Relaxed surfaces of TbK5Cu2F32Ag6 (P2)

Miller indices refer to the conventional cell with roughly a = 8.3 Å, b = 11.2 Å, c = 8.3 Å, beta = 90.2°. A slab's termination, or an adsorbate's site, needn't be the most stable one. Unless it was free, the lattice is the bulk crystal's, which may come from another functional.

A (10-1) slab (12 Ag, 4 Cu, 64 F, 10 K and 2 Tb atoms), relaxed in r2SCAN with the first 32 atoms held:
92
Lattice="11.2944 0 0 0 11.2735 0 0 0 26.9774" pbc="T T F"
F 9.809 1.133 11.298
F 4.488 10.901 11.689
Ag 8.542 5.635 12.223
Ag 2.732 5.729 12.212
Ag 2.732 0.052 12.321
Ag 8.542 0.145 12.31
K 5.497 2.89 12.267
K 5.58 8.527 12.267
F 4.488 6.153 12.844
F 0.995 0.503 13.084
F 9.809 4.648 13.235
F 7.186 4.736 13.232
F 7.228 10.402 13.287
F 9.893 10.552 13.436
F 3.57 1.289 13.542
F 1.982 6.955 13.479
F 1.751 3.782 13.946
F 9.826 7.578 14.012
F 3.735 9.495 13.985
F 7.286 1.903 14.106
F 7.2 7.6 14.15
F 9.994 1.824 14.29
F 4.133 3.762 14.534
F 1.331 9.612 14.647
Ag 8.584 8.578 15.043
K 5.515 0.096 15.094
Tb 11.255 0.096 15.094
Cu 2.727 2.864 15.06
Ag 8.584 2.887 15.146
K 0.142 5.732 15.094
K 5.678 5.732 15.094
Cu 2.727 8.601 15.129
F 9.879 4.886 8.106
F 3.688 4.288 8.242
F 7.425 1.943 8.436
F 7.58 7.174 8.39
F 1.514 9.254 8.39
F 10.099 1.902 8.545
F 10.257 7.609 8.832
F 3.876 9.658 8.912
F 1.342 3.992 8.957
K 5.712 0.148 9.223
Cu 2.883 3.161 9.3
K 5.679 5.623 9.286
Cu 2.725 8.429 9.312
Ag 8.741 2.889 9.438
Ag 8.579 8.395 9.448
Tb 11.145 5.602 9.548
K 0.214 0.028 9.591
F 4.409 2.355 9.607
F 1.622 7.045 9.56
F 6.956 9.252 10.008
F 2.07 1.921 10.243
F 3.943 7.563 10.248
F 7.351 3.879 10.366
F 10.051 3.883 10.53
F 9.545 9.701 10.46
F 3.582 4.484 11.009
F 1.963 10.042 11.121
F 9.891 6.561 11.171
F 7.163 0.987 11.28
F 7.232 6.654 11.252
F 0.977 5.252 11.549
F 1.316 1.855 15.518
F 4.121 7.673 15.652
F 10.001 9.617 15.887
F 7.163 3.854 15.973
F 7.266 9.503 16.111
F 3.752 1.955 16.185
F 1.717 7.685 16.194
F 9.757 3.902 16.396
F 9.081 6.54 16.439
F 2.162 4.414 16.559
F 9.802 0.909 16.663
F 3.64 10.115 16.78
F 7.137 1.193 16.881
F 1.014 10.927 17.008
F 4.58 5.354 17.512
Ag 8.627 5.118 17.626
Ag 8.424 0.059 17.807
Ag 2.704 0.176 17.847
Ag 2.696 5.798 17.794
F 0.84 6.103 18.09
K 5.499 2.885 18.175
K 5.465 8.477 18.186
F 7.463 6.285 18.567
F 4.367 0.585 18.683
F 8.095 3.659 18.721
F 9.683 10.29 18.717
F 7.03 10.563 18.847
F 1.857 1.512 18.859
F 3.263 7.199 18.965

A (10-1) slab (12 Ag, 4 Cu, 64 F, 10 K and 2 Tb atoms), relaxed in r2SCAN with the first 35 atoms held:
92
Lattice="11.2944 0 0 0 11.2735 0 0 0 26.4674" pbc="T T F"
F 4.488 5.216 11.179
Ag 2.732 0.044 11.702
Ag 8.542 11.224 11.713
K 5.58 2.842 11.757
Ag 2.732 5.64 11.811
Ag 8.542 5.734 11.8
K 5.497 8.479 11.757
F 4.488 0.469 12.334
F 0.995 6.092 12.574
F 9.809 10.237 12.725
F 7.186 10.325 12.722
F 7.228 4.717 12.777
F 9.893 4.868 12.926
F 1.982 1.271 12.969
F 3.57 6.878 13.032
F 1.751 9.371 13.436
F 9.826 1.893 13.502
F 3.735 3.81 13.475
F 7.2 1.915 13.64
F 7.286 7.492 13.596
F 9.994 7.413 13.78
F 4.133 9.351 14.024
F 1.331 3.928 14.137
Ag 8.584 2.893 14.533
K 0.142 0.048 14.584
K 5.678 0.048 14.584
Cu 2.727 2.916 14.619
K 5.515 5.685 14.584
Tb 11.255 5.685 14.584
Cu 2.727 8.453 14.55
Ag 8.584 8.476 14.636
F 1.331 7.442 15.032
F 4.133 2.018 15.145
F 9.994 3.956 15.389
F 7.2 9.454 15.529
F 7.544 1.02 7.713
F 3.674 9.83 7.668
F 10.009 7.51 7.85
F 7.372 7.114 7.861
F 1.19 3.447 7.974
F 10.173 1.435 8.052
F 3.557 4.167 8.115
F 1.272 9.679 8.368
Ag 8.512 2.386 8.632
Ag 8.537 8.326 8.733
Cu 2.805 8.728 8.722
Cu 2.612 2.881 8.816
K 5.57 5.564 8.801
K 5.468 0.008 8.881
F 4.281 7.832 9.043
F 6.881 3.275 9.104
K 0.128 5.607 9.088
Tb 0.017 11.25 9.247
F 1.684 1.398 9.343
F 9.741 9.734 9.436
F 9.478 3.793 9.493
F 4.034 2.191 9.625
F 7.079 9.241 9.599
F 1.896 7.55 9.658
F 3.538 10.092 10.434
F 1.954 4.38 10.567
F 7.236 0.919 10.677
F 9.918 0.905 10.674
F 7.166 6.513 10.715
F 9.786 6.738 10.755
F 0.932 10.765 11.133
F 7.283 3.898 15.534
F 9.853 9.468 15.609
F 1.728 1.993 15.681
F 3.755 7.546 15.661
F 2.048 10.027 16.044
F 9.6 1.117 16.185
F 3.606 4.455 16.179
F 9.824 6.466 16.16
F 7.16 6.725 16.424
F 1.007 5.257 16.502
F 7.001 1.124 16.588
F 4.508 10.739 16.897
Ag 2.72 0.069 17.293
Ag 8.475 5.602 17.317
Ag 2.715 5.769 17.314
Ag 8.461 0.123 17.367
K 5.412 2.94 17.633
F 0.952 0.586 17.685
K 5.621 8.505 17.693
F 4.414 6.14 18.094
F 9.753 4.564 18.204
F 9.901 10.498 18.166
F 3.442 1.404 18.449
F 7.108 4.833 18.389
F 1.911 7.072 18.391
F 7.243 10.432 18.473

A (11-1) slab (18 Ag, 6 Cu, 96 F, 15 K and 3 Tb atoms), relaxed in r2SCAN with the first 63 atoms held:
138
Lattice="11.2735 0 0 -5.5889 12.6314 0 0 0 31.4354" pbc="T T F"
Ag -0.049 8.885 11.93
F 6.633 7.26 12.147
F 0.967 7.273 12.215
F 3.686 1.051 12.406
F -5.182 12.621 12.837
F 6.86 1.049 12.927
F 3.666 3.445 12.946
F 3.769 6.861 12.974
F -1.807 6.957 12.973
K 0 4.931 13.064
K 5.637 5.077 13.137
F 9.399 2.843 13.259
F 6.722 9.604 13.324
F 0.817 9.588 13.541
F 1.193 2.497 13.582
F 3.792 9.271 14.027
Ag -0.044 1.201 14.298
F -1.729 9.297 14.35
F -0.407 11.888 14.3
Ag 5.633 1.152 14.395
Ag 2.791 7.698 14.392
Ag -2.791 7.652 14.484
F 6.058 3.006 14.617
F 7.504 6.015 14.663
F 1.807 6.072 14.741
F 4.414 12.595 15.094
F -0.967 5.654 15.447
F -3.686 12.179 15.409
F 4.64 5.592 15.478
F -0.469 2.489 15.649
K 2.794 3.649 15.584
K 8.431 3.724 15.622
Tb 0 10.064 15.634
K 5.637 10.226 15.715
F 1.729 8.576 15.789
F 1.757 11.49 15.847
F 4.396 1.355 15.862
F 7.482 8.302 15.962
F 7.463 1.304 16.332
F -0.817 8.103 16.507
F 4.552 7.938 16.65
F -1.757 11.088 16.648
Cu -2.769 12.553 16.842
Ag 0.049 6.391 16.909
Cu 2.769 12.522 16.903
F 1.923 1.414 17.001
Ag 5.54 6.352 16.987
F 0.949 4.727 17.204
F 6.556 4.74 17.272
F 3.686 11.15 17.463
F 0.407 10.088 17.894
F 9.255 0.912 18.003
F -1.915 4.328 18.031
F 3.782 4.425 18.03
F -4.414 11.148 17.984
K 5.589 2.399 18.121
K -0.048 2.545 18.194
F 3.715 0.311 18.316
F 1.037 7.071 18.381
F 6.406 7.056 18.598
F 1.193 12.596 18.639
F -1.893 6.739 19.084
Ag -0.044 11.3 19.355
F -1.803 8.966 7.921
F 5.069 9.748 7.929
F 1.427 3.389 7.986
K 5.585 7.211 8.162
F 6.138 2.196 8.251
F 6.911 4.892 8.474
F 2.939 8.204 8.462
F -1.806 11.546 8.712
Ag 3.456 9.993 8.929
Ag -2.82 9.998 9.112
F -0.303 1.601 9.203
Ag 0.112 3.529 9.319
Ag 5.659 3.682 9.321
F 4.052 11.831 9.282
F 0.351 5.42 9.419
F 7.423 8.42 9.56
F 1.857 10.251 9.944
F 4.394 2.551 10.229
F -4.07 11.103 10.201
K 5.618 0.063 10.316
F 5.056 5.235 10.317
F 7.586 2.009 10.385
K -2.644 6.157 10.415
K 2.624 6.361 10.434
F -0.872 8.131 10.399
F 4.652 8.16 10.463
F -1.212 3.745 10.724
Tb 5.641 12.578 10.676
F 1.736 1.362 10.827
F 1.865 3.839 11.278
F 4.826 10.618 11.521
F -0.99 10.496 11.564
F 9.474 0.939 11.653
Cu 2.771 2.423 11.846
Cu 8.485 2.43 11.806
F 7.599 3.944 11.903
Ag 5.7 8.903 11.889
F 5.24 9.322 19.248
F 4.001 6.612 19.316
Ag 5.502 11.253 19.35
Ag 2.81 5.078 19.541
Ag 8.377 5.164 19.451
F 0.21 0.468 19.641
F 1.8 3.462 19.732
F 7.402 3.529 19.798
F -1.259 10.045 20.138
F 4.531 3.27 20.61
Tb 5.563 7.59 20.637
F 4.042 11.36 20.618
K 8.433 1.163 20.686
F -0.934 2.853 20.685
F 7.249 6.036 20.808
F -0.301 12.488 20.835
K 2.569 1.113 20.946
K -0.099 7.628 20.858
F 3.288 8.261 20.885
F 1.84 5.785 21.006
F -4.099 11.11 21.108
F -3.78 8.65 21.288
F -1.255 5.379 21.478
F 1.531 9.886 21.541
F 4.88 5.774 21.793
Cu -2.928 10.102 21.91
Ag -0.082 3.958 22.039
Ag 5.687 3.959 22.006
Cu 3.223 9.629 21.971
F 6.396 2.192 22.251
F 4.927 9.184 22.312
F 1.059 2.506 22.55
F -2.262 11.546 22.642
F -1.699 9.143 22.705
F 3.07 10.86 23.194
K 0.231 11.345 23.232
F 6.764 4.593 23.403
F 0.635 5.06 23.392

A (110) slab (12 Ag, 4 Cu, 64 F, 10 K and 2 Tb atoms), relaxed in r2SCAN with the first 41 atoms held:
92
Lattice="7.9514 0 0 -0.0274 13.8516 0 0 0 29.1657" pbc="T T F"
F 4.559 9.145 12.123
F 7.318 9.091 12.121
F 4.516 2.164 12.412
F 7.008 2.651 12.372
F 1.689 3.181 12.538
F 1.76 6.087 12.666
Ag 1.914 1.268 12.844
K 7.91 11.622 12.839
Cu 5.954 1.293 12.87
Tb 7.924 4.674 12.855
Ag 5.909 7.999 12.852
K 3.935 11.543 12.896
Ag 1.898 8.022 12.957
F 1.95 9.917 13.235
F 7.396 0.373 13.317
F 2.038 13.255 13.253
F 7.318 6.796 13.491
F 4.921 13.842 13.465
F 4.495 6.971 13.592
F 5.919 10.687 14.319
F 6.208 4.481 14.37
F 1.916 1.591 14.747
F 1.868 7.841 14.847
F 0.889 4.463 14.924
F 5.981 1.872 15.142
F 3.38 4.265 15.371
F 3.31 11.481 15.414
F 0.551 11.466 15.465
F 6.001 8.48 15.747
Cu 1.943 3.545 16.042
K 7.924 0.146 16.07
K 3.948 0.16 16.06
Ag 5.982 3.561 16.075
K 3.935 6.847 16.229
Ag 5.971 10.324 16.199
Ag 1.96 10.416 16.256
F 5.923 12.211 16.614
F 0.501 2.82 16.763
F 3.374 9.378 16.982
F 2.948 2.554 17.076
F 5.943 5.193 17.077
F 5.526 6.109 7.908
F 5.492 0.035 8.151
F 5.704 11.094 8.482
F 2.839 7.108 8.623
F 2.525 13.848 8.62
F 0.251 12.911 9.058
F 0.217 6.923 9.196
F 5.981 3.858 9.306
K 4.108 2.058 9.488
K 3.841 9.375 9.533
K 7.547 9.415 9.523
Ag 1.773 5.904 9.633
Cu 1.864 12.604 9.63
Ag 5.808 12.695 9.58
Ag 5.819 5.706 9.718
F 3.305 4.825 10.003
F 5.651 7.597 10.172
F 3.474 12.159 10.22
F 1.253 11.217 10.549
F 0.603 4.722 10.674
F 5.874 0.377 10.776
F 1.959 0.871 10.993
F 1.929 8.248 11.058
F 6.071 11.472 11.071
F 6.158 5.338 11.649
F 0.548 9.328 17.119
F 1.969 12.927 17.598
F 5.851 2.509 17.696
F 1.997 5.472 17.798
F 6.083 9.953 18.119
F 4.622 13.707 18.862
F 7.294 13.314 19.005
Tb 7.893 9.255 19.197
F 1.523 10.783 19.239
F 4.336 6.303 19.265
K -0.004 2.694 19.36
F 6.551 7.532 19.365
F 1.557 7.816 19.388
K 3.946 2.312 19.451
Cu 5.996 5.808 19.527
Ag 5.739 12.308 19.537
Ag 1.778 12.738 19.515
F 1.884 0.799 19.734
Ag 2.003 5.877 19.686
F 7.664 5.328 19.764
F 5.527 4.188 19.996
F 2.19 3.985 20.061
F 4.174 11.407 20.075
F 6.905 10.902 20.346
F 1.54 12.542 21.365
F 2.002 6.252 21.529

A (101) slab (12 Ag, 4 Cu, 64 F, 10 K and 2 Tb atoms), relaxed in r2SCAN with the first 33 atoms held:
92
Lattice="11.2944 0 0 0 11.3121 0 0 0 26.3341" pbc="T T F"
K 5.58 2.756 11.835
Ag 8.584 5.534 11.807
Cu 2.727 5.619 11.785
K 5.497 8.413 11.835
Cu 2.727 11.206 11.884
Ag 8.584 11.291 11.862
F 4.133 6.138 12.687
F 1.751 6.726 12.712
F 3.735 1.03 12.788
F 9.826 4.494 12.799
F 7.2 4.632 12.778
F 7.286 10.244 12.837
F 1.331 0.367 12.9
F 9.994 10.427 12.918
F 1.982 3.955 13.417
F 3.57 9.674 13.447
F 9.809 7.43 13.584
F 7.228 1.72 13.701
F 7.186 7.431 13.672
F 9.893 1.57 13.85
F 4.488 3.314 14.213
F 0.995 9.21 14.229
Ag 2.732 2.679 14.632
Ag 8.542 8.433 14.58
Ag 8.542 2.688 14.726
K 0.142 5.561 14.653
K 5.678 5.561 14.653
Ag 2.732 8.443 14.674
K 5.515 11.217 14.653
Tb 11.255 11.217 14.653
F 0.995 1.911 15.077
F 4.488 7.808 15.093
F 9.893 9.551 15.456
F 9.935 1.958 7.747
F 1.632 9.611 7.849
F 7.427 1.235 7.939
F 7.287 6.869 7.857
F 9.974 6.901 8.054
F 1.99 5.163 8.166
F 4.338 3.235 8.282
F 4.235 9.261 8.41
Ag 8.437 2.655 8.676
Ag 8.498 8.054 8.737
K 5.222 0.33 8.823
Ag 2.453 3.256 8.773
K 5.435 5.548 9.019
Ag 2.619 8.455 8.987
K 0.132 0.077 9.109
F 0.497 3.289 9.117
Tb 11.285 5.513 9.237
F 9.397 4.272 9.276
F 2.647 1.395 9.375
F 7.048 9.118 9.371
F 0.987 7.495 9.461
F 9.7 9.314 9.511
F 6.895 3.378 9.568
F 3.636 7.256 10.11
F 7.156 0.752 10.833
F 9.792 1.041 10.827
F 3.712 4.495 10.819
F 10.02 6.416 10.805
F 7.285 6.514 10.764
F 1.265 5.049 10.939
F 1.726 10.174 10.884
F 4.135 10.724 10.955
F 7.201 3.72 15.616
F 7.227 9.411 15.583
F 9.839 3.68 15.662
F 3.602 1.426 15.803
F 1.98 7.139 15.823
F 9.964 0.67 16.332
F 9.587 6.635 16.277
F 1.419 10.782 16.294
F 1.845 4.337 16.357
F 7.254 0.979 16.478
F 3.79 10.042 16.484
F 4.231 4.785 16.74
F 6.978 6.58 16.665
Cu 2.816 11.27 17.325
Cu 2.728 5.462 17.38
Ag 8.456 5.592 17.426
Ag 8.527 11.136 17.397
K 5.57 2.685 17.724
K 5.467 8.413 17.752
F 1.263 5.988 18.105
F 1.867 1.119 18.151
F 9.913 4.721 18.222
F 4.196 0.346 18.309
F 3.649 6.59 18.34
F 9.753 10.054 18.306
F 7.101 10.395 18.413
F 7.241 4.58 18.499
